Relaxed structures: amorphous Ge40Ga29Te31

A learned potential made each cell by melting and quenching, and DFT then relaxed it at 0 K.

A cell of the glass, with its volume free (Ga28Ge39Te30), relaxed in r2SCAN+rVV10:
97
Lattice="13.7656 0 0 0 13.7656 0 0 0 13.7656" pbc="T T T"
Ga 12.579 4.343 0.05
Ge 9.283 10.012 0.137
Ga 1.173 11.391 0.199
Ge 2.735 13.325 0.322
Te 0.784 2.554 0.45
Ga 6.607 2.772 0.478
Ge 13.235 6.748 0.579
Ge 8.382 4.438 0.884
Te 4.188 4.057 1.4
Ge 12.948 0.652 1.482
Ge 9.56 7.996 1.487
Ge 8.973 12.027 1.496
Ge 10.682 3.957 1.562
Te 1.815 7.249 1.615
Ge 10.63 1.572 1.94
Ga 3.99 10.143 1.906
Te 5.559 7.931 2.048
Ga 6.635 12.877 2.044
Ge 1.551 9.82 2.087
Ge 11.73 7.376 2.447
Ge 2.914 0.117 2.697
Te 6.862 1.596 2.852
Te 11.126 11.912 3.113
Ga 4.256 2.112 3.184
Ga 5.07 5.615 3.305
Ga 7.956 7.689 3.257
Te 7.744 5.042 3.436
Ge 0.53 0.016 3.495
Te 0.182 4.212 3.485
Te 4.691 12.028 3.644
Ga 11.45 5.106 3.657
Ga 10.229 0.69 4.206
Ge 0.739 9.833 4.459
Ga 12.41 8.429 4.61
Ge 0.033 2 4.871
Te 8.163 13.067 5.2
Te 3.001 8.883 5.42
Ge 0.23 12.132 5.414
Ga 3.998 5.512 5.518
Ge 8.297 8.251 5.6
Te 4.159 2.755 5.737
Ga 10.351 11.651 5.747
Ge 11.683 1.542 6.05
Ge 11.102 5.338 6.132
Ge 10.473 9.233 6.057
Te 6.374 9.871 6.18
Ga 1.809 1.79 6.503
Te 1.388 5.298 6.5
Ge 12.992 6.906 6.468
Te 2.527 12.893 6.484
Te 7.638 3.514 6.675
Ge 8.83 6.121 6.892
Ge 12.056 12.994 6.899
Ga 7.984 0.795 7.379
Te 5.349 6.538 7.535
Ge 11.352 3.455 7.662
Ga 2.503 8.563 7.991
Te 0.304 10.086 8.178
Te 5.648 13.734 8.403
Ge 10.566 8.961 8.542
Ga 6.511 11.113 8.513
Ga 5.916 4.154 8.575
Ga 12.681 7.749 8.748
Ge 1.514 2.333 8.839
Ge 2.534 6.14 8.824
Ga 1.906 12.147 8.992
Ge 9.374 0.54 9.317
Ge 3.533 3.69 9.284
Ga 13.273 3.699 9.262
Te 3.999 10.386 9.32
Te 8.603 7.357 9.353
Ge 11.358 12.907 9.368
Ga 9.793 2.902 9.543
Ge 10.234 10.821 10.117
Ge 1.346 0.397 10.289
Te 0.177 6.115 10.382
Ge 7.825 11.26 10.586
Ga 7.348 13.745 10.618
Te 7.662 4.115 10.663
Ga 12.803 0.222 11.039
Te 11.843 2.842 11.442
Ge 10.325 6.885 11.495
Te 1.166 9.958 11.736
Te 4.012 3.136 11.802
Te 4.437 6.865 11.757
Ga 3.744 9.378 11.799
Ga 6.519 1.933 11.919
Ge 10.795 9.42 12.055
Ga 2.252 1.215 12.363
Ge 7.22 9.877 12.578
Ga 12.956 8.564 12.767
Ge 6.593 7.547 12.993
Ge 8.749 6.475 13.423
Te 12.561 12.555 13.388
Te 5.278 13.119 13.406
Ge 5.046 10.552 13.474
Te 9.341 0.392 13.712

A cell of the glass, with its volume free (Ga30Ge41Te32), relaxed in r2SCAN+rVV10:
103
Lattice="14.1451 0 0 0 14.1451 0 0 0 14.1451" pbc="T T T"
Te 13.908 10.595 0.235
Ga 4.994 10.844 0.22
Ga 4.244 4.165 0.293
Te 6.751 4.812 0.287
Ga 10.027 2.52 0.359
Ge 4.669 8.461 0.576
Te 10.38 12.112 0.66
Ge 0.96 12.92 0.821
Ga 7.952 13.558 0.781
Ge 13.337 0.529 0.989
Ga 13.479 4.216 1.035
Ge 8.744 7.935 1.034
Ge 0.541 6.277 1.096
Te 4.553 1.698 1.387
Te 10.934 4.606 1.687
Ge 8.557 1.469 1.891
Ga 9.742 9.921 2.133
Te 6.11 12.212 2.159
Te 2.742 5.349 2.325
Ge 0.144 2.355 2.363
Ge 11.892 13.414 2.485
Ga 14.097 8.09 2.615
Ge 3.849 7.727 2.805
Ga 2.382 1.572 2.949
Te 2.027 9.605 2.978
Ga 6.567 2.097 3.182
Ge 11.862 8.985 3.22
Ga 8.192 6.989 3.256
Te 1.94 13.001 3.296
Ge 10.061 0.538 3.545
Ga 8.106 11.026 3.583
Te 6.583 4.836 3.864
Ga 13.469 12.631 4.234
Te 10.717 6.997 4.567
Ge 13.547 2.448 4.737
Te 6.94 8.925 4.863
Ge 8.655 13.125 4.859
Ge 11.104 2.121 5.126
Te 0.79 6.69 5.136
Ge 6.828 0.637 5.249
Te 3.209 2.72 5.177
Ga 3.53 7.532 5.266
Te 13.017 10.31 5.497
Ge 13.593 0.277 5.896
Te 5.038 12.9 5.928
Ga 0.622 4.127 6.168
Ga 9.245 8.606 6.168
Ge 10.099 4.107 6.473
Ga 6.555 4.577 6.501
Ga 3.395 0.696 6.754
Ge 11.415 0.503 7.034
Ge 2.78 9.164 7.015
Ga 10.706 10.492 6.978
Ge 9.841 12.786 6.971
Ga 1.235 11.184 7.119
Ga 6.784 2.22 7.178
Te 4.488 6.015 7.225
Te 12.337 5.194 7.398
Te 8.477 6.289 7.572
Ge 1.075 7.506 7.705
Te 1.159 13.977 7.908
Ga 2.089 5.168 8.285
Ga 5.855 13.254 8.511
Te 9.079 2.868 8.64
Ge 8.288 12.917 8.845
Te 4.782 1.503 8.864
Te 7.53 10.262 8.877
Ge 1.214 2.777 8.996
Ge 11.356 1.64 9.181
Te 11.248 9.075 9.226
Ge 12.963 3.48 9.272
Ge 3.618 9.484 9.335
Ga 13.763 8.344 9.517
Ge 5.202 11.298 9.891
Te 1.205 10.521 10.07
Te 6.18 4.242 10.415
Ge 3.821 5.375 10.428
Ge 8.037 6.066 10.377
Ge 4.376 7.738 10.89
Te 13.189 13.085 10.869
Ge 9.324 12.76 11.133
Ge 12.293 4.795 11.19
Ge 10.921 0.525 11.309
Ge 13.648 6.82 11.447
Ge 6.757 7.768 11.524
Ge 8.07 9.818 11.487
Ga 10.553 9.843 11.731
Te 1.378 2.324 11.811
Ga 9.91 5.128 11.782
Te 8.913 2.726 12.131
Ge 6.2 11.261 12.224
Te 7.097 13.748 12.391
Ga 2.751 4.455 12.522
Ga 12.06 11.558 12.579
Ga 1.87 10.347 12.717
Ge 13.291 3.358 12.878
Ge 3.032 8.231 12.919
Ge 1.387 6.453 12.958
Te 12.043 7.978 13.214
Ge 11.893 1.444 13.368
Te 3.082 12.637 13.353
Ga 10.061 6.292 13.943
Ga 6.693 7.371 13.964

A cell of the glass, with its volume free (Ga28Ge39Te30), relaxed in r2SCAN+rVV10:
97
Lattice="13.9309 0 0 0 13.9309 0 0 0 13.9309" pbc="T T T"
Te 0.458 12.707 0.083
Ge 12.561 0.629 0.5
Ge 0.512 8.227 0.547
Ge 1.515 5.958 0.685
Ge 3.723 1.062 1.047
Ga 5.177 13.035 1.099
Ga 13.217 2.773 1.422
Ge 4.404 3.319 1.818
Ga 8.187 6.479 1.844
Te 10.835 7.383 1.821
Te 7.207 9.064 1.785
Te 3.663 10.82 1.897
Ga 9.78 9.787 2.09
Te 4.602 6.933 2.308
Ge 9.578 1.512 2.372
Te 11.01 3.755 2.535
Te 11.282 13.503 2.488
Ga 2.726 4.982 2.587
Ga 1.236 11.927 2.552
Te 7.247 12.916 2.746
Ge 2.222 0.32 2.823
Te 13.813 9.59 2.827
Te 0.9 2.488 3.52
Ge 5.967 3.237 3.699
Ga 7.61 1.399 3.909
Ge 7.314 5.33 3.937
Ga 7.511 10.657 4.196
Ge 3.549 10.071 4.459
Ga 1.89 6.084 4.605
Ga 1.645 8.497 4.573
Te 10.069 10.48 4.557
Te 4.049 0.082 4.837
Ge 5.562 6.929 4.759
Te 13.01 6.07 5.021
Ga 11.47 3.959 5.192
Ge 5.778 9.367 5.334
Te 0.312 12.732 5.708
Ge 4.789 3.645 5.882
Ge 2.816 11.921 5.901
Ga 8.766 1.695 6.03
Te 9.015 4.459 6.027
Ga 0.589 1.451 6.1
Ge 3.809 5.893 6.214
Ge 3.014 1.967 6.344
Te 10.868 0.316 6.729
Te 0.083 9.432 6.713
Ge 12.357 2.405 6.862
Ga 13.228 7.091 7.436
Ge 5.375 9.371 7.774
Te 7.021 1.041 7.903
Ga 5.948 3.578 8.047
Ge 3.592 11.046 8.09
Ga 4.712 6.992 8.27
Ge 3.203 1.137 8.631
Te 0.808 5.084 8.575
Te 9.33 11.322 8.576
Te 10.857 7.202 8.707
Ga 1.449 10.218 8.843
Te 6.943 5.795 8.972
Ge 11.972 3.266 9.207
Ge 0.854 0.454 9.253
Ge 6.927 10.411 9.4
Ge 4.176 12.991 9.455
Ge 4.156 3.151 9.668
Ge 0.462 12.118 9.945
Ga 8.262 13.53 9.859
Ga 12.368 5.464 10.088
Te 9.434 3.115 10.198
Ga 3.206 7.165 10.241
Ga 10.218 9.362 10.28
Te 0.792 8.369 10.647
Ge 13.381 1.859 10.701
Ge 2.462 4.627 10.712
Ge 6.222 12.476 10.654
Te 7.779 8.551 11.127
Ge 2.449 13.259 11.161
Ge 9.69 0.816 11.455
Te 5.324 2.216 11.828
Ga 12.912 11.947 11.849
Ge 11.987 0.307 12.043
Ge 1.109 3.043 12.063
Ge 11.54 9.943 12.263
Ge 11.999 5.5 12.529
Te 4.348 8.124 12.533
Ga 3.195 11.42 12.596
Ga 2.792 1.304 12.706
Ga 9.779 4.245 12.692
Ge 3.349 5.743 12.941
Ga 1.933 9.41 12.879
Ge 5.627 11.817 12.914
Ga 7.426 10.188 13.233
Te 7.568 5.662 13.317
Ge 12.171 7.805 13.482
Ga 5.257 4.221 13.615
Te 8.711 1.883 13.725
Ge 13.854 4.399 13.689
Te 9.848 11.308 13.789

A cell of the glass, with its volume free (Ga30Ge41Te32), relaxed in r2SCAN+rVV10:
103
Lattice="14.0927 0 0 0 14.0927 0 0 0 14.0927" pbc="T T T"
Ga 13.079 8.739 0.032
Ge 8.085 1.023 0.151
Te 3.091 11.774 0.532
Ga 9.653 2.846 0.644
Ga 9.662 7.076 0.637
Ga 11.115 12.668 0.678
Ga 4.459 5.138 0.803
Te 5.04 7.76 0.897
Ga 2.37 7.996 1.047
Ge 7.143 10.96 1.016
Ge 12.656 0.431 1.208
Te 12.234 6.538 1.238
Ge 8.667 12.943 1.305
Te 8.275 4.997 1.436
Te 1.835 5.375 1.372
Ge 12.447 10.729 1.402
Ga 2.625 0.235 1.473
Ge 4.895 1.245 1.836
Ge 8.568 8.948 1.87
Te 11.564 2.556 2.384
Ga 5.179 11.468 2.44
Ge 0.511 13.956 2.697
Te 5.167 3.679 2.914
Ge 1.685 9.486 2.868
Ge 10.685 9.822 2.872
Ge 0.216 11.479 2.881
Ga 5.922 13.671 3.261
Ga 11.836 7.748 3.606
Ge 3.861 10.001 3.872
Ge 8.449 13.505 3.897
Ge 7.736 7.949 4.036
Ga 8.718 5.545 4.128
Ga 9.903 1.449 4.213
Te 0.328 7.759 4.495
Ge 9.731 11.417 4.48
Te 5.106 7.702 4.587
Ga 3.384 3.072 4.804
Te 0.869 3.504 4.835
Te 3.917 0.459 4.948
Ga 0.307 0.928 4.98
Te 11.092 5.799 5.109
Te 8.156 3.127 5.276
Ge 14.03 11.641 5.296
Ge 11.724 12.36 5.589
Ge 8.281 9.756 5.665
Te 11.851 0.895 5.958
Ge 3.783 10.978 6.085
Ge 13.846 9.491 6.427
Ge 7.194 13.223 6.413
Ge 6.267 10.959 6.502
Te 4.962 4.101 6.67
Ge 0.844 13.41 6.882
Ge 5.016 0.254 7.334
Ge 5.277 7.797 7.373
Ge 3.315 6.097 7.507
Te 2.279 9.164 7.504
Ga 9.229 8.626 7.644
Te 7.611 6.417 7.67
Ge 3.127 12.73 7.709
Ge 9.456 2.526 7.941
Ge 11.694 9.274 7.881
Ge 11.451 11.783 7.901
Te 9.292 13.34 8.136
Ge 4.789 2.355 8.627
Te 0.185 2.442 8.725
Te 10.693 5.057 8.735
Ga 6.059 9.994 8.726
Ge 13.451 12.84 8.944
Ga 7.198 2.475 9.288
Te 0.419 6.76 9.278
Ga 2.496 11.078 9.458
Ga 13.132 4.607 9.722
Ge 13.134 8.934 9.848
Te 8.481 10.074 9.783
Ga 2.627 2.198 9.914
Te 3.987 6.32 10.128
Ga 6.623 6.423 10.199
Te 6.942 13.986 10.331
Ge 0.299 11.062 10.435
Ga 13.275 0.65 10.535
Te 10.644 1.647 10.619
Te 4.524 10.161 10.912
Ga 10.034 5.267 11.23
Ge 2.59 0.111 11.328
Ge 3.072 4.157 11.429
Ga 7.632 8.228 11.409
Te 7.319 4.148 11.465
Te 11.552 9.008 11.949
Ga 4.961 0.047 12.026
Ge 8.927 0.18 12.065
Te 13.304 4.123 12.328
Ge 9.64 7.312 12.342
Te 10.402 12.184 12.26
Ga 0.678 12.595 12.428
Ge 10.743 3.446 12.583
Ga 1.493 5.584 12.836
Te 1.296 8.298 12.773
Ge 5.062 3.795 12.915
Ga 5.307 11.902 13.039
Ga 13.655 0.732 13.059
Ga 6.548 9.282 13.271
Te 2.018 1.709 13.441
Ge 5.75 1.568 13.709

A cell of the glass, with its volume free (Ga28Ge39Te30), relaxed in r2SCAN+rVV10:
97
Lattice="13.8994 0 0 0 13.8994 0 0 0 13.8994" pbc="T T T"
Te 6.746 11.819 0.143
Ge 5.195 5.932 0.298
Ga 2.763 2.524 0.691
Te 13.177 5.934 0.689
Te 8.796 5.36 0.91
Ga 1.067 9.914 1.422
Ga 9.812 2.922 1.536
Te 3.32 0.096 1.912
Te 3.728 10.065 1.941
Ga 0.536 13.802 1.922
Te 10.274 13.073 2.03
Te 7.286 2.051 2.337
Ga 13.654 8.077 2.348
Ge 4.675 5.731 2.778
Te 2.627 4.035 2.998
Ga 11.107 1.526 3.097
Te 11.178 8.967 3.053
Te 13.705 2.112 3.198
Ga 12.699 5.009 3.204
Te 7.332 8.414 3.255
Ge 8.535 5.771 3.53
Te 0.362 11.669 3.528
Ga 6.552 4.355 3.605
Ga 4.534 8.109 3.559
Ga 11.59 11.498 3.646
Ge 10.552 4.653 4.449
Te 0.517 6.638 4.371
Ga 3.649 13.778 4.633
Te 6.24 13.053 4.745
Ga 3.581 2.32 4.893
Ga 10.609 2.179 5.385
Te 3.438 9.566 5.637
Ga 2.146 12.038 5.636
Ga 11.404 8.462 5.694
Ge 7.348 9.295 5.745
Te 10.499 12.298 5.876
Te 5.861 3.352 5.961
Ge 10.935 6.174 6.292
Ga 5.623 10.914 6.292
Ge 9.602 9.894 6.449
Ge 6.63 0.878 6.743
Te 12.723 1.895 6.926
Ge 9.073 1.209 6.98
Te 6.449 7.178 6.971
Te 13.491 9.4 7.12
Te 2.47 2.769 7.295
Te 2.791 6.495 7.301
Ga 8.844 6.299 7.642
Ge 12.539 5.442 7.93
Ga 0.997 4.827 8.109
Ga 1.441 12.229 8.051
Te 8.766 3.624 8.368
Ge 5.322 11.463 8.659
Ge 1.934 0.646 8.775
Ge 9.33 10.3 8.828
Ga 12.649 7.616 8.944
Ga 5.813 13.881 8.931
Ge 13.204 11.329 9.014
Ge 9.953 0.382 9.185
Ga 2.668 8.277 9.179
Ge 3.045 10.733 9.322
Ge 10.885 12.063 9.407
Ge 11.954 1.859 9.489
Ge 11.168 4.187 9.535
Te 5.424 4.898 9.713
Ge 10.583 8.53 9.939
Ge 7.112 10.373 9.955
Ge 3.975 1.025 10.064
Ge 8.856 6.874 10.067
Ge 7.787 0.142 10.416
Ge 0.424 1.647 10.475
Ge 4.477 7.233 10.606
Te 1.213 4.173 10.716
Te 0.58 7.726 10.817
Ge 6.819 8.081 10.849
Ga 7.713 4.026 10.912
Ga 3.793 3.271 10.995
Ga 13.542 10.147 11.214
Ge 9.917 5.169 11.445
Ge 7.921 11.936 11.663
Ge 3.003 11.14 11.827
Ge 10.358 11.854 11.878
Ge 3.341 13.57 11.97
Ge 7.9 1.89 12.072
Te 11.145 9.325 12.421
Ge 1.395 1.075 12.749
Te 10.413 1.983 12.916
Te 3.173 7.065 12.993
Ge 0.84 11.049 13.116
Ge 4.568 3.632 13.305
Ga 4.459 9.678 13.31
Ga 10.866 6.295 13.39
Te 6.793 8.213 13.54
Ga 11.337 13.383 13.512
Ge 13.78 13.273 13.574
Ge 5.015 13.758 13.721
Ge 6.242 1.982 13.858

A cell of the glass, with its volume free (Ga30Ge41Te32), relaxed in r2SCAN+rVV10:
103
Lattice="14.1069 0 0 0 14.1069 0 0 0 14.1069" pbc="T T T"
Ge 0.177 12.332 0.028
Ge 4.436 7.965 0.064
Ge 2.649 11.868 0.06
Ge 6.106 2.872 0.21
Ga 7.072 12.98 0.193
Ge 11.769 5.936 0.424
Ge 13.791 0.704 0.525
Ga 10.327 7.997 0.467
Ge 5.379 0.609 0.612
Ge 10.184 2.567 0.653
Ge 6.644 8.955 0.714
Ga 9.137 11.833 1.092
Ge 1.645 4.989 1.438
Ga 13.835 6.67 1.395
Ge 12.776 11.037 1.468
Ga 8.204 5.435 1.75
Ge 3.247 6.815 1.93
Ge 10.504 4.555 2.009
Te 9.944 0.34 2.283
Ge 3.455 11.042 2.262
Ge 6.409 3.963 2.377
Te 13.91 8.991 2.796
Ga 7.16 10.148 2.847
Ga 13.232 1.618 2.876
Ge 5.276 0.29 2.992
Te 1.83 2.659 2.988
Ga 2.514 8.874 3.056
Ga 5.619 11.967 3.149
Ge 4.98 5.814 3.276
Te 10.535 8.092 3.251
Ga 11.48 12.108 3.309
Te 1.521 12.316 3.521
Ga 11.959 3.622 3.735
Ge 8.447 6.567 3.843
Ge 9.542 10.511 3.917
Ge 6.479 2.19 4.025
Ga 3.12 0.277 4.101
Te 6.273 7.989 4.437
Ga 8.725 1.426 4.463
Te 13.565 5.614 4.765
Te 12.866 13.683 5.002
Ga 1.476 3.972 5.224
Te 3.771 5.196 5.706
Te 2.334 8.584 5.695
Te 4.918 11.974 5.727
Te 10.421 2.935 5.821
Ga 2.425 11.128 5.802
Ga 9.142 5.31 5.86
Ga 5.548 3.214 6.019
Te 8.619 13.214 6.061
Ga 9.533 9.733 6.353
Ga 2.606 0.463 6.45
Te 0.607 2.175 6.925
Ga 11.086 13.438 6.967
Ga 12.724 6.143 7.26
Te 10.341 7.229 7.252
Te 4.97 1.14 7.535
Te 7.063 4.87 7.495
Te 7.18 9.129 7.618
Te 11.524 10.949 7.844
Te 1.641 12.523 7.918
Ga 5.885 11.371 8.151
Te 12.124 4.084 8.719
Ge 7.819 12.878 8.66
Te 0.12 7.624 8.796
Te 11.033 0.839 9.213
Ga 1.332 3.007 9.329
Ga 3.795 11.759 9.387
Ga 8.322 1.022 9.485
Ge 3.602 1.967 9.598
Ge 7.491 3.384 9.662
Ga 1.399 5.423 9.787
Te 4.094 6.112 9.938
Ge 9.906 11.591 9.854
Ge 7.017 8.747 10.412
Ge 5.12 3.618 10.515
Te 2.907 9.548 10.498
Ga 12.072 7.586 10.643
Ge 11.123 5.263 10.825
Te 9.595 9.144 10.809
Te 4.45 13.899 10.93
Te 0.331 1.173 10.965
Ge 8.757 4.602 11.382
Te 13.819 11.452 11.581
Ge 7.441 6.634 11.799
Ga 11.016 0.389 11.929
Ge 11.24 12.037 12.046
Ge 0.657 5.265 12.08
Te 8.313 0.416 12.151
Ge 5.109 6.312 12.457
Ge 12.815 9.064 12.542
Ge 12.51 4.453 12.707
Te 6.285 10.777 12.82
Ge 4.557 4.005 12.89
Ge 3.668 10.002 12.931
Ga 8.305 2.935 13.238
Te 0.973 7.634 13.247
Ge 1.596 1.53 13.28
Ge 12.105 2.045 13.355
Ge 2.178 3.895 13.414
Ga 3.46 14.061 13.414
Ge 8.125 7.17 14.09
Ge 10.977 10.351 14.073
